Relaxed structures from a DFT study of Mn at the Σ17 (530)[001] symmetric tilt grain boundary in bcc Mo

They can include metastable forms and reference structures, such as a clean host or a free molecule. Learned potentials proposed many of the starting structures, and made any amorphous part.

A periodic cell (MnMo143, net moment 3.1 μB), relaxed in r2SCAN with the first 24 atoms held:
144
Lattice="9.4523 0 0 4.7262 9.186 0 0 0 26.3686" pbc="T T T"
Mo 3.284 4.9 0.523
Mo 6.435 4.9 0.523
Mo 9.585 4.9 0.523
Mo 4.811 7.105 0.649
Mo 7.962 7.105 0.649
Mo 11.112 7.105 0.649
Mo 2.116 0.154 1.606
Mo 5.267 0.154 1.606
Mo 8.418 0.154 1.606
Mo 3.649 2.293 1.946
Mo 6.8 2.293 1.946
Mo 9.951 2.293 1.946
Mo 6.012 6.886 24.422
Mo 9.163 6.886 24.422
Mo 12.314 6.886 24.422
Mo 4.479 4.747 24.763
Mo 7.63 4.747 24.763
Mo 10.781 4.747 24.763
Mo 2.448 2.512 25.72
Mo 5.598 2.512 25.72
Mo 8.749 2.512 25.72
Mo 0.921 0.307 25.845
Mo 4.072 0.307 25.845
Mo 7.223 0.307 25.845
Mo 5.046 4.454 2.581
Mo 8.197 4.454 2.58
Mo 11.347 4.454 2.581
Mo 3.48 6.649 3.039
Mo 9.781 6.65 3.041
Mo 6.63 6.65 3.041
Mo 5.145 8.771 3.647
Mo 8.296 8.772 3.647
Mo 11.447 8.772 3.647
Mo 1.991 1.788 4.174
Mo 5.141 1.789 4.174
Mo 8.292 1.79 4.174
Mo 3.54 3.937 4.699
Mo 6.69 3.937 4.699
Mo 9.841 3.936 4.699
Mo 5.111 6.101 5.235
Mo 8.262 6.099 5.233
Mo 11.413 6.101 5.235
Mo 6.699 8.257 5.791
Mo 9.848 8.258 5.791
Mo 12.999 8.256 5.785
Mo 3.548 1.24 6.316
Mo 6.699 1.238 6.316
Mo 9.849 1.237 6.316
Mo 1.963 3.401 6.869
Mo 5.114 3.399 6.869
Mo 8.264 3.401 6.871
Mo 3.539 5.564 7.395
Mo 6.691 5.563 7.391
Mo 9.842 5.565 7.389
Mo 5.124 7.723 7.948
Mo 8.276 7.723 7.943
Mo 11.427 7.722 7.945
Mo 1.971 0.706 8.485
Mo 5.121 0.704 8.485
Mo 8.272 0.7 8.482
Mo 3.522 2.853 9.022
Mo 6.675 2.854 9.015
Mo 9.824 2.855 9.011
Mo 5.097 5.042 9.545
Mo 11.399 5.045 9.544
Mo 8.248 5.053 9.544
Mo 6.735 7.177 10.12
Mo 9.907 7.173 10.122
Mo 13.047 7.17 10.128
Mo 0.454 0.193 10.596
Mo 3.611 0.169 10.6
Mo 6.754 0.193 10.604
Mo 1.869 2.339 11.238
Mo 5.018 2.336 11.243
Mo 8.173 2.328 11.231
Mo 3.41 4.499 11.606
Mo 6.564 4.489 11.604
Mo 9.71 4.478 11.595
Mo 5.376 6.726 12.444
Mo 11.596 6.714 12.428
Mn 8.463 6.683 12.506
Mo 6.913 8.932 12.649
Mo 10.084 8.905 12.65
Mo 13.229 8.873 12.641
Mo 4.656 4.264 13.715
Mo 7.829 4.256 13.711
Mo 10.947 4.255 13.708
Mo 3.093 2.078 13.816
Mo 6.248 2.081 13.793
Mo 9.387 2.061 13.824
Mo 5.748 8.982 14.785
Mo 8.887 8.989 14.789
Mo 12.045 8.998 14.781
Mo 4.208 6.847 15.101
Mo 7.357 6.836 15.143
Mo 10.52 6.848 15.11
Mo 2.839 4.691 15.783
Mo 5.992 4.69 15.795
Mo 9.144 4.698 15.791
Mo 4.402 2.505 16.221
Mo 7.552 2.506 16.224
Mo 10.701 2.504 16.225
Mo 2.721 0.39 16.829
Mo 5.872 0.388 16.824
Mo 9.025 0.385 16.823
Mo 12.184 7.375 17.347
Mo 5.882 7.374 17.354
Mo 9.031 7.373 17.354
Mo 4.342 5.232 17.886
Mo 7.495 5.23 17.894
Mo 10.646 5.232 17.888
Mo 2.77 3.068 18.427
Mo 5.921 3.065 18.429
Mo 9.071 3.066 18.426
Mo 1.181 0.916 18.972
Mo 4.333 0.917 18.971
Mo 7.483 0.915 18.971
Mo 4.33 7.942 19.497
Mo 7.483 7.942 19.497
Mo 10.633 7.942 19.494
Mo 5.915 5.785 20.055
Mo 9.066 5.785 20.056
Mo 12.216 5.785 20.055
Mo 4.338 3.619 20.58
Mo 7.488 3.619 20.582
Mo 10.639 3.62 20.581
Mo 2.753 1.469 21.133
Mo 5.903 1.468 21.134
Mo 9.054 1.469 21.133
Mo 5.905 8.495 21.67
Mo 9.056 8.496 21.669
Mo 12.207 8.495 21.668
Mo 4.358 6.353 22.192
Mo 7.509 6.352 22.192
Mo 10.66 6.353 22.192
Mo 2.788 4.154 22.726
Mo 5.939 4.153 22.726
Mo 9.09 4.154 22.727
Mo 1.125 2.036 23.33
Mo 4.275 2.036 23.331
Mo 7.426 2.035 23.33
Mo 7.417 9.028 23.786
Mo 10.568 9.027 23.787
Mo 13.719 9.028 23.787

A slab (MnMo143, net moment 4 μB), relaxed in r2SCAN with the first 24 atoms held:
144
Lattice="9.4523 0 0 4.7262 9.186 0 0 0 38.2" pbc="T T F"
Mo 6.023 6.921 17.161
Mo 9.173 6.921 17.161
Mo 12.324 6.921 17.161
Mo 4.504 4.785 17.497
Mo 7.655 4.785 17.497
Mo 10.805 4.785 17.497
Mo 2.467 2.535 18.453
Mo 5.617 2.535 18.453
Mo 8.768 2.535 18.453
Mo 0.922 0.34 18.576
Mo 4.073 0.34 18.576
Mo 7.224 0.34 18.576
Mo 3.309 4.919 19.626
Mo 6.46 4.919 19.626
Mo 9.611 4.919 19.626
Mo 4.865 7.111 19.786
Mo 8.016 7.111 19.786
Mo 11.166 7.111 19.786
Mo 2.136 0.156 20.697
Mo 5.287 0.156 20.697
Mo 8.438 0.156 20.697
Mo 3.657 2.296 21.05
Mo 6.808 2.296 21.05
Mo 9.958 2.296 21.05
Mo 4.354 4.059 6.493
Mo 7.505 4.058 6.492
Mo 10.655 4.058 6.492
Mo 2.773 2.1 6.913
Mo 5.924 2.1 6.913
Mo 9.075 2.1 6.912
Mo 5.923 9.107 7.471
Mo 9.073 9.107 7.471
Mo 12.224 9.107 7.471
Mo 4.345 6.978 7.934
Mo 7.496 6.979 7.934
Mo 10.647 6.979 7.934
Mo 2.772 4.778 8.416
Mo 5.923 4.778 8.416
Mo 9.074 4.778 8.416
Mo 4.349 2.586 9.036
Mo 7.5 2.585 9.036
Mo 10.65 2.586 9.036
Mo 2.77 0.433 9.54
Mo 5.921 0.432 9.54
Mo 9.071 0.433 9.54
Mo 5.922 7.447 10.055
Mo 9.073 7.447 10.055
Mo 12.224 7.447 10.055
Mo 4.35 5.301 10.603
Mo 7.501 5.301 10.603
Mo 10.652 5.301 10.603
Mo 2.771 3.144 11.171
Mo 5.921 3.144 11.171
Mo 9.072 3.144 11.171
Mo 1.195 0.974 11.714
Mo 4.346 0.974 11.714
Mo 7.497 0.974 11.714
Mo 4.346 8.009 12.229
Mo 7.497 8.009 12.23
Mo 10.647 8.009 12.229
Mo 5.926 5.856 12.777
Mo 9.077 5.856 12.777
Mo 12.227 5.856 12.777
Mo 4.348 3.685 13.319
Mo 7.499 3.685 13.319
Mo 10.65 3.685 13.319
Mo 2.766 1.529 13.872
Mo 5.916 1.529 13.872
Mo 9.067 1.529 13.872
Mo 5.919 8.548 14.403
Mo 9.07 8.548 14.402
Mo 12.22 8.548 14.402
Mo 4.373 6.406 14.928
Mo 7.524 6.406 14.927
Mo 10.674 6.406 14.927
Mo 2.801 4.208 15.453
Mo 5.952 4.208 15.452
Mo 9.103 4.208 15.453
Mo 1.131 2.083 16.062
Mo 4.282 2.083 16.062
Mo 7.433 2.083 16.062
Mo 7.426 9.074 16.515
Mo 10.576 9.075 16.516
Mo 13.727 9.075 16.515
Mo 5.072 4.44 21.679
Mo 8.224 4.441 21.679
Mo 11.374 4.441 21.679
Mo 9.805 6.641 22.145
Mo 3.502 6.64 22.151
Mo 6.654 6.641 22.15
Mo 5.164 8.763 22.741
Mo 8.314 8.767 22.747
Mo 11.466 8.768 22.746
Mo 2.011 1.773 23.276
Mo 5.162 1.774 23.279
Mo 8.315 1.774 23.278
Mo 3.56 3.916 23.799
Mo 6.712 3.916 23.799
Mo 9.862 3.922 23.798
Mo 5.133 6.083 24.329
Mo 8.284 6.082 24.329
Mo 11.434 6.084 24.33
Mo 6.716 8.242 24.89
Mo 9.866 8.236 24.882
Mo 13.016 8.242 24.889
Mo 3.568 1.224 25.431
Mo 6.716 1.224 25.43
Mo 9.869 1.228 25.419
Mo 1.988 3.375 25.969
Mo 5.137 3.379 25.971
Mo 8.287 3.376 25.972
Mo 3.563 5.528 26.485
Mo 6.712 5.528 26.484
Mo 9.863 5.536 26.503
Mo 5.137 7.7 27.034
Mo 8.292 7.694 27.034
Mo 11.436 7.697 27.036
Mo 1.987 0.668 27.602
Mo 5.142 0.664 27.582
Mo 8.295 0.666 27.602
Mo 3.564 2.825 28.149
Mo 6.71 2.824 28.148
Mo 9.865 2.818 28.146
Mo 5.135 4.987 28.661
Mo 8.288 4.988 28.653
Mo 11.437 4.987 28.651
Mo 6.715 7.133 29.169
Mo 13.018 7.134 29.168
Mo 9.865 7.173 29.221
Mo 0.413 0.145 29.803
Mo 3.55 0.156 29.755
Mo 6.729 0.159 29.761
Mo 5.138 2.291 30.249
Mo 1.977 2.378 30.264
Mo 8.303 2.372 30.262
Mo 3.569 4.485 30.743
Mo 6.708 4.488 30.743
Mo 9.86 4.455 30.748
Mo 11.468 6.602 31.243
Mo 8.265 6.6 31.251
Mo 5.14 6.66 31.272
Mo 6.764 8.617 31.695
Mo 12.972 8.629 31.694
Mn 9.865 8.786 31.898

A slab (MnMo143, net moment 3.5 μB), relaxed in r2SCAN with the first 24 atoms held:
144
Lattice="9.4523 0 0 4.7262 9.186 0 0 0 38.2" pbc="T T F"
Mo 6.023 6.921 17.161
Mo 9.173 6.921 17.161
Mo 12.324 6.921 17.161
Mo 4.504 4.785 17.497
Mo 7.655 4.785 17.497
Mo 10.805 4.785 17.497
Mo 2.467 2.535 18.453
Mo 5.617 2.535 18.453
Mo 8.768 2.535 18.453
Mo 0.922 0.34 18.576
Mo 4.073 0.34 18.576
Mo 7.224 0.34 18.576
Mo 3.309 4.919 19.626
Mo 6.46 4.919 19.626
Mo 9.611 4.919 19.626
Mo 4.865 7.111 19.786
Mo 8.016 7.111 19.786
Mo 11.166 7.111 19.786
Mo 2.136 0.156 20.697
Mo 5.287 0.156 20.697
Mo 8.438 0.156 20.697
Mo 3.657 2.296 21.05
Mo 6.808 2.296 21.05
Mo 9.958 2.296 21.05
Mo 4.354 4.058 6.492
Mo 7.505 4.058 6.492
Mo 10.656 4.058 6.492
Mo 2.774 2.101 6.912
Mo 5.924 2.101 6.912
Mo 9.075 2.101 6.912
Mo 5.923 9.107 7.471
Mo 9.073 9.107 7.471
Mo 12.224 9.107 7.471
Mo 4.345 6.979 7.935
Mo 7.496 6.979 7.934
Mo 10.647 6.979 7.934
Mo 2.773 4.779 8.416
Mo 5.923 4.779 8.416
Mo 9.074 4.778 8.416
Mo 4.349 2.586 9.036
Mo 7.499 2.586 9.037
Mo 10.65 2.586 9.037
Mo 2.77 0.433 9.54
Mo 5.921 0.433 9.54
Mo 9.071 0.433 9.54
Mo 5.922 7.448 10.055
Mo 9.073 7.448 10.055
Mo 12.224 7.448 10.056
Mo 4.35 5.302 10.603
Mo 7.501 5.302 10.603
Mo 10.652 5.302 10.603
Mo 2.771 3.144 11.171
Mo 5.922 3.144 11.171
Mo 9.072 3.144 11.171
Mo 1.195 0.974 11.714
Mo 4.346 0.975 11.714
Mo 7.497 0.974 11.714
Mo 4.346 8.01 12.229
Mo 7.497 8.01 12.23
Mo 10.648 8.01 12.23
Mo 5.926 5.857 12.777
Mo 9.077 5.857 12.777
Mo 12.227 5.857 12.777
Mo 4.348 3.685 13.319
Mo 7.499 3.685 13.319
Mo 10.65 3.685 13.319
Mo 2.765 1.53 13.872
Mo 5.916 1.529 13.872
Mo 9.067 1.53 13.872
Mo 5.919 8.549 14.403
Mo 9.069 8.549 14.402
Mo 12.22 8.549 14.403
Mo 4.373 6.406 14.927
Mo 7.523 6.406 14.928
Mo 10.674 6.406 14.927
Mo 2.802 4.208 15.452
Mo 5.953 4.208 15.453
Mo 9.103 4.209 15.453
Mo 1.131 2.083 16.062
Mo 4.282 2.083 16.062
Mo 7.433 2.083 16.062
Mo 7.426 9.075 16.515
Mo 10.577 9.075 16.515
Mo 13.727 9.075 16.515
Mo 5.073 4.439 21.675
Mo 8.224 4.442 21.682
Mo 11.375 4.442 21.682
Mo 3.502 6.64 22.148
Mo 6.651 6.639 22.148
Mo 9.802 6.639 22.151
Mo 5.162 8.77 22.746
Mo 8.313 8.764 22.747
Mo 11.465 8.765 22.747
Mo 2.011 1.774 23.278
Mo 5.162 1.774 23.274
Mo 8.312 1.773 23.279
Mo 3.56 3.92 23.804
Mo 6.711 3.919 23.803
Mo 9.862 3.915 23.8
Mo 5.133 6.084 24.323
Mo 8.284 6.082 24.336
Mo 11.431 6.082 24.336
Mo 6.714 8.234 24.883
Mo 9.865 8.24 24.886
Mo 13.015 8.234 24.884
Mo 3.566 1.226 25.423
Mo 6.715 1.226 25.424
Mo 9.867 1.228 25.436
Mo 1.982 3.378 25.974
Mo 5.137 3.381 25.974
Mo 8.291 3.379 25.975
Mo 3.56 5.528 26.495
Mo 6.708 5.528 26.495
Mo 9.862 5.523 26.485
Mo 5.136 7.695 27.032
Mo 8.288 7.703 27.033
Mo 11.438 7.703 27.033
Mo 1.99 0.668 27.581
Mo 5.139 0.668 27.599
Mo 8.288 0.668 27.58
Mo 3.558 2.815 28.145
Mo 6.715 2.815 28.144
Mo 9.863 2.842 28.186
Mo 5.135 4.989 28.677
Mo 8.276 4.991 28.655
Mo 11.446 4.993 28.655
Mo 9.864 7.109 29.178
Mo 6.711 7.153 29.168
Mo 13.017 7.154 29.168
Mo 0.411 0.144 29.778
Mo 3.569 0.158 29.768
Mo 6.701 0.159 29.768
Mo 2.034 2.284 30.232
Mo 8.236 2.278 30.238
Mo 5.134 2.373 30.262
Mo 3.526 4.478 30.723
Mo 6.746 4.473 30.722
Mn 9.861 4.456 30.868
Mo 5.137 6.66 31.291
Mo 8.26 6.724 31.295
Mo 11.464 6.727 31.299
Mo 6.697 8.609 31.733
Mo 9.865 8.634 31.712
Mo 13.034 8.613 31.73

A slab (MnMo143, net moment 3.1 μB), relaxed in r2SCAN with the first 24 atoms held:
144
Lattice="9.4523 0 0 4.7262 9.186 0 0 0 38.2" pbc="T T F"
Mo 6.023 6.921 17.161
Mo 9.173 6.921 17.161
Mo 12.324 6.921 17.161
Mo 4.504 4.785 17.497
Mo 7.655 4.785 17.497
Mo 10.805 4.785 17.497
Mo 2.467 2.535 18.453
Mo 5.617 2.535 18.453
Mo 8.768 2.535 18.453
Mo 0.922 0.34 18.576
Mo 4.073 0.34 18.576
Mo 7.224 0.34 18.576
Mo 3.309 4.919 19.626
Mo 6.46 4.919 19.626
Mo 9.611 4.919 19.626
Mo 4.865 7.111 19.786
Mo 8.016 7.111 19.786
Mo 11.166 7.111 19.786
Mo 2.136 0.156 20.697
Mo 5.287 0.156 20.697
Mo 8.438 0.156 20.697
Mo 3.657 2.296 21.05
Mo 6.808 2.296 21.05
Mo 9.958 2.296 21.05
Mo 4.354 4.059 6.493
Mo 7.504 4.059 6.493
Mo 10.655 4.058 6.492
Mo 2.773 2.101 6.912
Mo 5.924 2.101 6.913
Mo 9.075 2.101 6.913
Mo 5.922 9.108 7.471
Mo 9.073 9.108 7.471
Mo 12.224 9.108 7.471
Mo 4.345 6.979 7.934
Mo 7.496 6.979 7.935
Mo 10.647 6.979 7.934
Mo 2.772 4.779 8.416
Mo 5.923 4.779 8.415
Mo 9.074 4.779 8.416
Mo 4.349 2.586 9.036
Mo 7.499 2.586 9.036
Mo 10.65 2.586 9.036
Mo 2.77 0.433 9.54
Mo 5.921 0.433 9.54
Mo 9.071 0.433 9.54
Mo 5.922 7.448 10.055
Mo 9.073 7.448 10.055
Mo 12.224 7.448 10.055
Mo 4.35 5.302 10.603
Mo 7.501 5.302 10.603
Mo 10.652 5.302 10.603
Mo 2.771 3.144 11.171
Mo 5.922 3.144 11.171
Mo 9.072 3.144 11.171
Mo 1.195 0.974 11.714
Mo 4.346 0.975 11.714
Mo 7.497 0.974 11.714
Mo 4.346 8.01 12.229
Mo 7.497 8.01 12.23
Mo 10.648 8.01 12.229
Mo 5.926 5.857 12.777
Mo 9.076 5.857 12.777
Mo 12.227 5.857 12.776
Mo 4.348 3.685 13.319
Mo 7.499 3.685 13.319
Mo 10.65 3.685 13.319
Mo 2.765 1.529 13.872
Mo 5.916 1.529 13.872
Mo 9.067 1.529 13.872
Mo 5.919 8.549 14.403
Mo 9.069 8.548 14.403
Mo 12.22 8.549 14.403
Mo 4.373 6.406 14.927
Mo 7.523 6.406 14.927
Mo 10.674 6.406 14.928
Mo 2.802 4.208 15.452
Mo 5.953 4.208 15.452
Mo 9.103 4.208 15.453
Mo 1.131 2.083 16.062
Mo 4.282 2.084 16.062
Mo 7.432 2.083 16.062
Mo 7.426 9.075 16.515
Mo 10.577 9.075 16.515
Mo 13.727 9.074 16.515
Mo 5.075 4.442 21.681
Mo 8.224 4.441 21.681
Mo 11.375 4.442 21.681
Mo 3.506 6.639 22.147
Mo 6.656 6.643 22.145
Mo 9.807 6.638 22.147
Mo 5.166 8.764 22.746
Mo 8.317 8.764 22.746
Mo 11.467 8.766 22.746
Mo 2.013 1.773 23.273
Mo 5.163 1.776 23.278
Mo 8.315 1.776 23.279
Mo 3.56 3.918 23.804
Mo 6.713 3.918 23.791
Mo 9.866 3.918 23.805
Mo 5.134 6.08 24.331
Mo 8.287 6.08 24.332
Mo 11.437 6.084 24.331
Mo 6.718 8.244 24.887
Mo 9.868 8.239 24.88
Mo 13.02 8.238 24.88
Mo 3.568 1.223 25.422
Mo 6.718 1.225 25.429
Mo 9.87 1.222 25.423
Mo 1.989 3.377 25.969
Mo 5.14 3.379 25.98
Mo 8.29 3.379 25.979
Mo 3.561 5.531 26.492
Mo 6.713 5.527 26.486
Mo 9.866 5.531 26.492
Mo 5.14 7.698 27.023
Mo 8.289 7.699 27.023
Mo 11.44 7.692 27.038
Mo 1.992 0.692 27.616
Mo 5.146 0.665 27.587
Mo 8.291 0.666 27.587
Mo 3.582 2.818 28.136
Mo 9.854 2.814 28.138
Mo 6.717 2.818 28.161
Mo 5.138 5.001 28.67
Mo 8.29 5 28.669
Mo 11.44 4.954 28.687
Mo 6.718 7.144 29.159
Mo 9.875 7.15 29.163
Mo 13.015 7.151 29.164
Mo 0.405 0.121 29.764
Mo 3.577 0.124 29.763
Mo 6.717 0.157 29.781
Mo 5.114 2.356 30.247
Mo 8.314 2.358 30.248
Mn 1.99 2.312 30.387
Mo 6.717 4.496 30.725
Mo 3.6 4.561 30.737
Mo 9.834 4.558 30.74
Mo 5.151 6.662 31.3
Mo 8.284 6.661 31.298
Mo 11.443 6.654 31.295
Mo 9.874 8.632 31.69
Mo 13.018 8.627 31.694
Mo 6.717 8.66 31.67
